Relaxed structures from a DFT study of these cases:
- Al on In's site with added H near the interface of amorphous HfO2 on amorphous In3GaZn2O8
- Al on In's site near the interface of amorphous HfO2 on amorphous In3GaZn2O8

They can include metastable forms and reference structures, such as a clean host or a free molecule. Learned potentials proposed many of the starting structures, and made any amorphous part.

A periodic cell (AlGa10HHf40In29O160Zn20, net moment 1 μB), relaxed in r2SCAN:
261
Lattice="11 0 0 0 11 0 0 0 26.6804" pbc="T T T"
O 4.347 5.739 0.33
In 1.725 9.246 0.266
O 5.077 10.999 0.505
Ga 0.837 4.081 0.743
O 3.476 8.258 0.729
O 10.514 5.396 0.919
In 9.627 1.83 0.952
Zn 5.097 1.866 1.074
O 0.404 7.783 1.127
O 7.005 5.295 1.439
Zn 6.906 7.386 1.429
O 7.423 9.66 1.488
O 8.853 7.34 1.572
In 9.622 9.381 1.805
O 0.595 2.605 1.912
O 0.713 10.201 1.915
In 1.89 0.943 1.981
O 1.946 5.048 1.982
In 4.869 9.503 1.956
In 3.668 6.503 2.116
Zn 7.242 0.411 2.312
In 8.889 5.275 2.35
O 3.586 2.147 2.401
Ga 0.736 6.453 2.408
O 9.256 0.401 2.483
O 6.438 2.267 2.512
Zn 5.935 4.109 2.477
O 9.153 3.204 2.748
O 5.394 7.608 2.773
O 3.138 10.405 2.943
Zn 3.032 3.787 3.262
O 2.123 7.331 3.299
O 4.601 5.015 3.477
O 5.789 10.702 3.542
O 10.516 5.922 3.678
In 1.553 9.241 3.727
Zn 4.254 0.863 3.827
O 10.276 9.073 3.902
Zn 7.777 2.445 3.965
In 10.996 3.371 3.977
O 7.899 5.625 4.245
O 0.701 1.264 4.263
In 9.969 0.104 4.538
In 5.79 6.574 4.674
In 9.271 7.368 4.731
O 1.874 3.893 4.775
O 8.03 0.691 4.922
O 7.307 8.088 4.893
In 6.637 9.935 5.311
O 3.538 1.347 5.493
O 9.778 3.626 5.629
O 7.051 3.099 5.664
O 3.859 6.902 5.693
O 1.869 9.257 5.783
Ga 8.09 4.652 5.859
In 1.57 1.21 6.219
In 2.633 5.235 6.171
O 6.326 5.495 6.376
O 4.752 9.702 6.359
O 10.722 0.024 6.54
O 9.949 7.96 6.603
Ga 3.374 8.449 6.555
Ga 4.296 0.422 6.92
In 7.649 1.44 6.931
Zn 5.503 3.593 6.896
Zn 0.386 9.173 7.06
O 7.461 10.371 7.166
O 5.596 1.596 7.425
O 8.859 5.351 7.426
O 0.991 5.509 7.367
O 3.819 4.251 7.516
In 10.555 3.961 7.662
O 2.744 0.34 7.88
O 0.869 2.289 7.9
Ga 9.213 7.07 7.996
O 9.084 2.307 8.091
Zn 6.429 6.024 8.193
O 2.832 8.091 8.31
In 10.328 0.541 8.562
O 6.351 4.058 8.825
Zn 1.464 6.68 8.827
O 7.573 7.531 8.759
O 0.594 9.711 8.972
In 7.054 9.685 9.058
O 10.522 7.032 9.343
Zn 5.484 1.386 9.447
Zn 2.106 2.005 9.364
In 2.733 9.904 9.485
O 5.026 10.454 9.51
In 4.3 4.492 9.571
O 9.087 9.996 9.572
O 7.34 1.158 9.782
In 8.023 3.292 9.802
O 10.032 4.242 9.799
O 5.257 6.422 9.804
O 3.992 2.468 9.874
O 2.572 5.749 10.21
Ga 10.51 8.804 10.363
O 10.518 1.207 10.489
O 2.301 0.526 10.747
Ga 9.779 5.883 10.802
In 6.984 7.039 10.993
In 3.728 7.248 11.054
O 6.66 9.088 11.114
O 1.664 3.041 11.159
O 7.965 5.21 11.18
In 8.655 0.448 11.295
O 9.106 7.603 11.329
O 1.125 8.117 11.291
O 3.619 9.207 11.383
Ga 5.204 10.176 11.506
In 10.628 3.003 11.598
O 8.541 2.632 11.812
Zn 0.756 0.233 11.855
In 3.538 1.973 11.922
O 4.027 4.166 12.038
O 10.278 9.953 11.952
In 1.987 4.859 12.092
O 5.391 0.932 12.213
O 10.825 5.216 12.205
O 5.317 6.808 12.525
H 1.663 9.916 12.517
Zn 8.037 4.157 12.912
O 7.866 10.667 13.048
O 10.852 1.473 13.147
Al 1.303 8.086 13.057
In 9.047 8.766 13.106
Ga 4.98 5.132 13.247
O 2.421 6.641 13.237
O 2.654 1.102 13.61
O 5.109 9.864 13.62
O 6.368 4.112 13.803
O 10.771 7.551 13.818
O 1.211 3.955 13.961
Zn 5.821 8.091 13.968
O 7.665 7.655 14.064
Hf 6.297 0.423 14.186
Zn 3.249 10.351 14.238
O 9.162 4.627 14.421
Hf 10.955 5.592 14.381
O 2.135 8.722 14.599
Zn 9.762 0.755 14.69
Hf 1.172 2.055 14.684
O 4.267 5.316 14.969
O 5.163 1.958 15.122
O 8.044 0.513 15.378
Hf 3.105 7.002 15.366
O 0.459 10.975 15.397
O 10.404 2.465 15.647
Zn 8.23 6.696 15.581
O 4.86 7.996 15.664
Hf 5.761 3.909 15.781
O 1.459 5.914 15.85
O 2.428 2.365 16.248
O 9.976 5.986 16.248
O 3.09 10.687 16.232
O 5.828 10.761 16.157
O 7.443 2.855 16.4
Hf 9.229 3.885 16.435
O 6.873 5.483 16.401
Hf 1.329 9.763 16.676
Hf 4.287 1.192 16.832
O 7.617 7.971 17.04
Hf 5.785 8.957 17.192
Hf 7.758 0.952 17.304
O 2.475 7.848 17.276
O 4.585 3.454 17.359
O 10.774 8.314 17.374
O 0.123 4.137 17.594
Hf 0.622 6.442 17.665
O 9.45 10.713 17.656
Hf 2.014 3.34 17.918
O 9.223 2.112 18.233
O 8.607 4.689 18.215
O 5.906 1.297 18.291
Hf 9.013 8.834 18.332
Hf 7.042 6.043 18.361
O 5.278 7.41 18.428
O 4.46 9.932 18.513
O 7.197 10.051 18.519
O 1.268 10.697 18.468
O 3.337 1.884 18.676
O 2.167 5.211 18.726
O 0.874 2.162 19.128
Hf 10.459 0.592 19.224
Hf 5.208 3.009 19.432
Hf 10.033 3.705 19.428
O 5.96 4.827 19.364
Hf 3.581 8.174 19.368
O 10.659 5.895 19.509
O 8.321 7.217 19.493
O 1.466 7.741 19.737
O 9.993 9.509 19.993
Hf 5.887 10.727 20.033
Hf 2.477 0.69 20.095
O 6.805 2.43 20.488
Hf 1.51 5.801 20.645
O 4.496 1.057 20.727
O 9.796 1.966 20.701
O 8.694 4.522 20.731
O 3.607 6.609 20.664
O 2.696 9.726 20.735
O 5.065 9.062 20.898
O 0.61 0.205 21.004
O 0.466 4.013 21.041
O 4.261 3.7 21.133
Hf 9.279 6.367 21.14
Hf 0.681 9.092 21.194
O 7.308 10.669 21.397
O 2.277 1.939 21.722
O 0.088 6.998 21.884
Hf 7.475 3.475 21.975
Hf 0.29 2.161 22.08
O 8.011 7.629 22.095
Hf 4.391 5.501 22.206
O 6.405 5.2 22.385
O 2.251 5.645 22.538
Hf 4.134 2.158 22.647
Hf 3.896 9.137 22.587
Hf 8.19 9.54 22.675
O 1.952 8.573 22.822
O 10.207 9.411 22.799
O 4.181 0.036 23.111
O 8.861 5.389 23.085
O 6.178 2.361 23.245
O 8.89 2.622 23.267
O 4.801 7.372 23.27
O 4.03 4.064 23.621
O 0.59 0.682 23.725
O 0.427 3.259 23.815
Hf 7.256 6.591 23.803
Hf 1.349 6.874 23.831
O 7.266 8.654 24.278
O 8.611 10.932 24.258
Hf 9.718 4.217 24.54
O 3.207 1.842 24.557
Hf 7.516 1.714 24.676
Hf 10.502 10.254 24.695
O 6.129 0.194 24.917
O 10.931 5.912 24.911
O 3.745 9.2 24.858
O 5.758 5.795 25.003
O 2.803 6.313 25.056
O 0.58 8.508 25.243
Hf 4.123 0.122 25.256
Hf 1.169 1.901 25.265
O 8.042 3.516 25.488
O 8.402 6.264 25.497
Hf 3.868 4.313 25.595
Hf 4.489 7.384 25.593
Hf 7.276 9.904 26.091
O 10.848 0.569 26.206
O 10.598 3.128 26.2
O 9.284 9.156 26.222
O 5.302 3.139 26.34
O 2.171 3.514 26.279
Zn 6.764 4.693 26.313
Hf 10.027 7.117 26.357
O 2.388 0.306 26.51
O 7.927 0.97 26.64
O 6.039 8.294 26.575

A periodic cell (AlGa10HHf40In29O160Zn20, charge +1), relaxed in r2SCAN:
261
Lattice="11 0 0 0 11 0 0 0 26.6804" pbc="T T T"
O 4.342 5.72 0.344
In 1.726 9.243 0.275
O 5.068 10.988 0.523
Ga 0.846 4.073 0.747
O 3.473 8.244 0.75
O 10.529 5.393 0.931
In 9.634 1.822 0.954
Zn 5.082 1.865 1.052
O 0.405 7.782 1.138
Zn 6.915 7.394 1.439
O 6.992 5.292 1.456
O 7.439 9.629 1.488
O 8.864 7.331 1.591
In 9.638 9.375 1.818
O 0.584 2.604 1.915
O 0.729 10.188 1.945
In 1.883 0.938 2.005
O 1.945 5.021 2.022
In 4.864 9.489 1.971
In 3.675 6.484 2.132
Zn 7.243 0.406 2.245
In 8.886 5.274 2.343
O 3.572 2.156 2.378
Ga 0.742 6.447 2.409
O 9.259 0.394 2.492
O 6.398 2.249 2.527
Zn 5.921 4.102 2.485
O 9.138 3.203 2.756
O 5.401 7.596 2.792
O 3.153 10.408 2.979
Zn 3.026 3.766 3.299
O 2.131 7.308 3.321
O 4.594 5.001 3.512
O 5.827 10.689 3.535
O 10.538 5.891 3.689
Zn 4.323 0.892 3.769
In 1.588 9.223 3.763
Zn 7.765 2.401 3.944
O 10.306 9.072 3.927
In 10.981 3.42 3.953
O 0.703 1.302 4.244
O 7.926 5.645 4.244
In 10.003 0.112 4.542
In 5.824 6.571 4.678
In 9.302 7.367 4.748
O 8.064 0.681 4.944
O 1.875 3.813 4.853
O 7.335 8.081 4.941
In 6.674 9.941 5.311
O 3.591 1.435 5.416
O 7.087 3.091 5.643
O 9.816 3.683 5.652
O 3.912 6.892 5.744
Ga 8.12 4.649 5.837
O 1.905 9.156 5.831
In 1.609 1.445 6.157
In 2.658 5.241 6.164
O 6.356 5.461 6.363
O 4.771 9.733 6.354
O 10.793 0.098 6.549
O 9.996 8.002 6.612
Ga 3.441 8.444 6.589
Ga 4.306 0.476 6.824
Zn 5.518 3.597 6.849
In 7.666 1.451 6.932
Zn 0.405 9.252 7.051
O 7.472 10.382 7.187
O 5.608 1.606 7.409
O 8.854 5.422 7.434
O 1.016 5.573 7.358
O 3.826 4.225 7.506
In 10.558 4.031 7.672
O 2.738 0.444 7.762
O 0.884 2.384 7.906
Ga 9.283 7.137 8.019
O 9.095 2.342 8.087
Zn 6.668 5.96 8.166
O 3 8.122 8.429
In 10.375 0.617 8.556
O 6.409 3.99 8.797
Zn 1.503 6.706 8.813
O 7.661 7.575 8.807
O 0.631 9.723 9.013
In 7.058 9.748 9.083
Zn 5.495 1.436 9.426
Zn 2.079 2.132 9.395
O 10.6 7.111 9.397
In 2.77 10.101 9.359
In 4.366 4.474 9.537
O 4.966 10.52 9.529
O 9.101 10.062 9.598
O 5.45 6.313 9.708
O 7.336 1.126 9.796
In 8.07 3.282 9.802
O 10.053 4.301 9.801
O 3.99 2.489 9.885
O 2.667 5.859 10.203
Ga 10.442 8.91 10.374
O 10.502 1.31 10.473
In 4 7.424 10.566
O 2.273 0.584 10.735
Ga 9.814 5.931 10.813
In 7.057 7.056 11.049
O 6.455 9.022 11.022
O 1.658 3.12 11.152
O 8.027 5.255 11.208
In 8.697 0.518 11.329
O 3.48 9.209 11.316
O 9.157 7.685 11.354
H 1.98 8.777 11.392
O 1.157 8.239 11.544
Ga 5.103 10.218 11.519
In 10.636 3.081 11.66
O 8.537 2.677 11.809
Zn 0.761 0.366 11.884
In 3.507 2.011 11.942
O 10.353 10.002 12.003
O 4.016 4.17 12.051
In 2.034 4.951 12.053
O 5.34 0.956 12.224
O 10.875 5.292 12.205
O 5.233 6.839 12.429
Zn 8.056 4.197 12.932
O 7.796 10.627 12.971
O 10.765 1.514 13.17
Ga 4.977 5.183 13.215
In 9.041 8.827 13.156
Al 1.2 8.006 13.3
O 2.523 0.995 13.526
O 2.118 6.494 13.519
O 5.058 9.858 13.566
O 6.366 4.159 13.764
O 1.188 3.886 13.926
Zn 5.763 8.072 13.922
O 7.619 7.628 13.987
O 10.645 7.563 13.952
Hf 6.268 0.412 14.18
Zn 3.266 10.363 14.307
O 9.228 4.587 14.412
Hf 0.031 5.55 14.431
O 2.135 8.745 14.618
Zn 9.744 0.759 14.745
Hf 1.147 2.024 14.706
O 4.284 5.338 14.958
O 5.14 1.958 15.071
O 8.017 0.445 15.356
Hf 3.081 6.957 15.436
O 0.43 10.939 15.386
Zn 8.243 6.714 15.538
O 4.826 8.006 15.633
O 10.408 2.437 15.706
Hf 5.778 3.905 15.743
O 1.484 5.797 15.981
O 5.772 10.753 16.122
O 2.428 2.393 16.23
O 7.445 2.815 16.347
O 9.974 5.971 16.262
O 3.048 10.723 16.256
Hf 9.21 3.886 16.447
O 6.922 5.452 16.369
Hf 1.3 9.758 16.709
Hf 4.28 1.223 16.826
O 7.6 7.961 17.011
Hf 5.759 8.945 17.177
Hf 7.745 0.934 17.299
O 4.633 3.429 17.327
O 2.449 7.856 17.284
O 10.753 8.305 17.383
O 0.067 4.117 17.633
O 9.44 10.702 17.649
Hf 0.583 6.432 17.719
Hf 1.954 3.336 17.918
O 8.573 4.661 18.226
O 5.896 1.284 18.281
O 9.171 2.087 18.264
Hf 7.029 6.032 18.341
Hf 8.985 8.824 18.329
O 5.25 7.39 18.393
O 4.449 9.911 18.507
O 7.175 10.041 18.492
O 1.241 10.689 18.48
O 3.315 1.902 18.668
O 2.142 5.176 18.76
O 0.842 2.141 19.134
Hf 10.424 0.574 19.246
Hf 5.198 3.01 19.428
O 5.935 4.831 19.35
Hf 3.569 8.159 19.381
Hf 9.992 3.683 19.456
O 10.629 5.876 19.532
O 8.297 7.203 19.482
O 1.444 7.715 19.734
O 9.971 9.495 19.991
Hf 5.863 10.71 20.025
Hf 2.458 0.687 20.091
O 6.784 2.428 20.49
O 4.476 1.038 20.716
O 9.771 1.947 20.724
O 8.664 4.518 20.749
Hf 1.488 5.779 20.671
O 3.59 6.595 20.672
O 2.675 9.715 20.728
O 5.042 9.04 20.89
O 0.593 0.19 21.011
O 4.258 3.688 21.138
O 0.441 3.993 21.055
Hf 9.253 6.363 21.155
Hf 0.665 9.078 21.198
O 7.291 10.648 21.381
O 2.264 1.927 21.722
O 0.07 6.988 21.894
Hf 7.452 3.459 21.989
Hf 0.279 2.143 22.094
O 7.988 7.629 22.099
Hf 4.381 5.489 22.213
O 6.394 5.19 22.397
Hf 4.123 2.143 22.649
O 2.239 5.633 22.554
Hf 3.882 9.123 22.591
Hf 8.174 9.541 22.681
O 1.939 8.562 22.821
O 10.19 9.407 22.802
O 4.178 0.019 23.115
O 8.851 5.392 23.101
O 6.164 2.344 23.258
O 8.869 2.618 23.285
O 4.789 7.364 23.276
O 4.019 4.049 23.623
O 0.584 0.669 23.735
O 0.419 3.244 23.823
Hf 7.246 6.585 23.814
Hf 1.342 6.867 23.846
O 7.257 8.647 24.286
O 8.597 10.929 24.275
Hf 9.713 4.204 24.546
O 3.2 1.825 24.559
Hf 7.496 1.713 24.702
Hf 10.492 10.244 24.702
O 6.121 0.183 24.935
O 10.922 5.904 24.918
O 3.728 9.186 24.869
O 5.746 5.786 25.011
O 2.795 6.301 25.07
Hf 4.116 0.108 25.263
Hf 1.167 1.889 25.275
O 0.578 8.499 25.251
O 8.046 3.508 25.516
O 8.389 6.266 25.518
Hf 3.871 4.301 25.596
Hf 4.478 7.373 25.606
Hf 7.275 9.883 26.092
O 10.842 0.557 26.217
O 10.6 3.123 26.206
O 9.285 9.144 26.227
O 5.317 3.122 26.317
O 2.176 3.504 26.285
Zn 6.769 4.7 26.322
Hf 10.026 7.111 26.361
O 2.384 0.299 26.522
O 6.031 8.284 26.583
O 7.91 0.959 26.674

A periodic cell (AlGa10HHf40In29O160Zn20, charge -1), relaxed in r2SCAN:
261
Lattice="11 0 0 0 11 0 0 0 26.6804" pbc="T T T"
O 4.35 5.731 0.327
In 1.724 9.242 0.261
O 5.073 10.996 0.5
Ga 0.839 4.077 0.738
O 3.475 8.252 0.724
In 9.625 1.829 0.946
O 10.514 5.392 0.916
Zn 5.098 1.861 1.075
O 0.4 7.782 1.123
O 7.007 5.29 1.435
Zn 6.904 7.379 1.424
O 7.42 9.66 1.484
O 8.85 7.337 1.566
In 9.62 9.379 1.8
O 0.598 2.602 1.907
O 0.712 10.2 1.907
In 1.89 0.941 1.983
O 1.946 5.047 1.975
In 4.87 9.501 1.95
In 3.667 6.499 2.11
Zn 7.245 0.408 2.319
In 8.89 5.274 2.35
O 3.588 2.143 2.405
Ga 0.735 6.451 2.403
O 9.259 0.399 2.477
O 6.448 2.268 2.5
Zn 5.939 4.108 2.479
O 9.158 3.203 2.738
O 5.391 7.605 2.764
O 3.137 10.401 2.936
Zn 3.036 3.785 3.267
O 2.121 7.332 3.288
O 4.602 5.015 3.47
O 5.785 10.703 3.535
O 10.513 5.93 3.673
In 1.546 9.24 3.719
Zn 4.245 0.852 3.839
O 10.27 9.074 3.892
Zn 7.783 2.453 3.962
In 0.001 3.365 3.977
O 7.895 5.627 4.237
O 0.709 1.26 4.258
In 9.968 0.105 4.538
In 5.782 6.581 4.674
In 9.264 7.37 4.729
O 1.872 3.914 4.768
O 8.028 0.697 4.909
O 7.3 8.096 4.869
In 6.632 9.941 5.309
O 3.539 1.345 5.502
O 9.775 3.625 5.616
O 7.045 3.106 5.653
O 3.85 6.915 5.676
O 1.858 9.266 5.768
Ga 8.085 4.656 5.856
In 1.57 1.197 6.228
In 2.622 5.251 6.182
O 4.746 9.707 6.344
O 6.325 5.506 6.371
O 10.715 0.028 6.533
Ga 3.363 8.46 6.549
O 9.933 7.972 6.593
Ga 4.298 0.42 6.942
In 7.648 1.448 6.927
Zn 5.503 3.598 6.903
Zn 0.382 9.17 7.057
O 7.459 10.38 7.155
O 5.596 1.606 7.419
O 8.865 5.359 7.405
O 0.983 5.527 7.374
O 3.825 4.274 7.509
In 10.556 3.969 7.662
O 2.734 0.322 7.874
O 0.877 2.3 7.892
Ga 9.192 7.08 7.987
O 9.084 2.321 8.074
Zn 6.397 6.031 8.196
O 2.806 8.102 8.287
In 10.316 0.538 8.562
O 7.548 7.538 8.736
O 6.35 4.065 8.819
Zn 1.442 6.703 8.857
O 0.581 9.714 8.953
In 7.052 9.69 9.053
O 10.49 7.032 9.329
Zn 2.075 1.993 9.391
Zn 5.493 1.407 9.453
In 2.699 9.902 9.498
O 5.04 10.477 9.476
In 4.285 4.505 9.575
O 9.081 9.989 9.553
O 7.35 1.18 9.782
In 8.027 3.299 9.807
O 10.033 4.25 9.793
O 5.236 6.433 9.81
O 3.989 2.481 9.858
O 2.565 5.745 10.197
Ga 10.531 8.797 10.371
O 10.516 1.217 10.469
O 2.299 0.534 10.758
Ga 9.773 5.89 10.804
In 6.968 7.041 10.985
In 3.692 7.24 11.102
O 6.649 9.092 11.104
O 1.672 3.083 11.16
O 7.954 5.205 11.166
In 8.683 0.446 11.287
O 9.077 7.595 11.327
O 1.113 8.073 11.25
O 3.63 9.208 11.334
Ga 5.195 10.188 11.472
In 10.644 2.987 11.578
O 8.557 2.638 11.824
In 3.534 2.002 11.905
O 10.267 9.956 11.936
Zn 0.834 0.165 11.982
O 4.017 4.202 12.033
In 1.969 4.913 12.097
O 5.382 0.935 12.197
O 10.806 5.22 12.215
O 5.335 6.814 12.53
Zn 8.051 4.167 12.908
H 1.72 9.922 12.929
Al 1.327 8.219 13.038
O 7.834 10.672 13.022
In 9.041 8.777 13.089
O 10.877 1.484 13.156
Ga 4.985 5.14 13.249
O 2.468 6.74 13.222
O 2.689 1.226 13.637
O 5.043 9.874 13.619
O 6.375 4.112 13.794
O 10.79 7.598 13.8
O 1.22 4.026 13.972
Zn 5.799 8.12 13.958
O 7.653 7.711 14.086
Zn 3.114 10.348 14.136
Hf 6.277 0.405 14.161
O 9.139 4.706 14.426
Hf 10.949 5.658 14.384
Zn 9.769 0.797 14.687
Hf 1.186 2.13 14.671
O 2.074 8.645 14.826
O 4.274 5.295 14.972
O 5.18 1.954 15.122
O 0.463 0.02 15.417
O 8.049 0.513 15.357
Hf 3.119 6.99 15.432
O 10.392 2.515 15.626
Zn 8.217 6.692 15.56
O 4.887 7.979 15.682
Hf 5.768 3.899 15.77
O 1.455 5.91 15.876
O 3.097 10.699 16.197
O 5.846 10.753 16.161
O 2.427 2.379 16.258
O 9.977 6.008 16.27
O 7.457 2.852 16.398
Hf 9.221 3.917 16.429
O 6.893 5.467 16.405
Hf 1.337 9.764 16.617
Hf 4.29 1.183 16.815
O 7.627 7.957 17.047
Hf 5.8 8.955 17.197
Hf 7.763 0.941 17.283
O 4.603 3.451 17.36
O 2.548 7.77 17.384
O 10.809 8.309 17.383
O 0.119 4.132 17.607
O 9.46 10.693 17.639
Hf 0.63 6.431 17.688
Hf 2.009 3.327 17.932
O 9.23 2.085 18.238
O 8.607 4.67 18.232
O 5.914 1.287 18.283
Hf 9.031 8.818 18.32
Hf 7.043 6.037 18.363
O 5.304 7.402 18.445
O 4.465 9.917 18.521
O 7.213 10.042 18.523
O 1.289 10.682 18.471
O 3.345 1.875 18.672
O 2.169 5.186 18.756
O 0.875 2.146 19.133
Hf 10.472 0.564 19.211
Hf 3.564 8.145 19.329
Hf 5.213 2.995 19.419
Hf 10.029 3.678 19.428
O 5.969 4.816 19.373
O 10.656 5.873 19.525
O 8.333 7.203 19.493
O 1.442 7.715 19.757
O 9.996 9.496 19.99
Hf 5.908 10.723 20.035
Hf 2.489 0.655 20.073
O 6.807 2.415 20.485
O 4.504 1.045 20.722
O 9.806 1.935 20.702
O 8.705 4.499 20.748
Hf 1.505 5.78 20.658
O 3.604 6.607 20.667
O 2.712 9.691 20.727
O 5.108 9.076 20.928
O 0.627 0.18 21.001
O 0.468 3.99 21.048
O 4.265 3.689 21.128
Hf 9.279 6.351 21.141
Hf 0.686 9.075 21.192
O 7.34 10.688 21.393
O 2.285 1.918 21.707
O 0.081 6.978 21.905
Hf 7.464 3.463 21.971
Hf 0.304 2.138 22.066
O 8.01 7.621 22.092
Hf 4.391 5.491 22.195
O 6.404 5.194 22.381
O 2.254 5.632 22.546
Hf 4.131 2.145 22.635
Hf 3.907 9.126 22.57
Hf 8.19 9.534 22.667
O 1.954 8.56 22.82
O 10.206 9.401 22.799
O 4.177 0.026 23.108
O 8.855 5.385 23.094
O 6.172 2.351 23.245
O 8.877 2.614 23.267
O 4.802 7.358 23.274
O 4.032 4.054 23.616
O 0.598 0.665 23.723
O 0.422 3.239 23.809
Hf 7.251 6.588 23.8
Hf 1.346 6.868 23.829
O 7.261 8.652 24.273
O 8.609 10.925 24.255
O 3.204 1.833 24.549
Hf 9.719 4.202 24.531
Hf 7.513 1.708 24.673
Hf 10.499 10.246 24.691
O 6.127 0.187 24.913
O 10.928 5.901 24.909
O 3.745 9.192 24.857
O 5.756 5.784 25.001
O 2.801 6.305 25.06
Hf 4.121 0.114 25.248
O 0.577 8.5 25.24
Hf 1.169 1.892 25.262
O 8.046 3.509 25.491
O 8.393 6.272 25.499
Hf 3.87 4.307 25.588
Hf 4.487 7.376 25.587
Hf 7.274 9.899 26.086
O 10.843 0.565 26.201
O 10.6 3.125 26.197
O 9.283 9.152 26.219
O 5.302 3.129 26.334
O 2.173 3.508 26.272
Zn 6.765 4.685 26.31
Hf 10.023 7.11 26.352
O 2.386 0.302 26.505
O 7.926 0.964 26.634
O 6.037 8.289 26.571
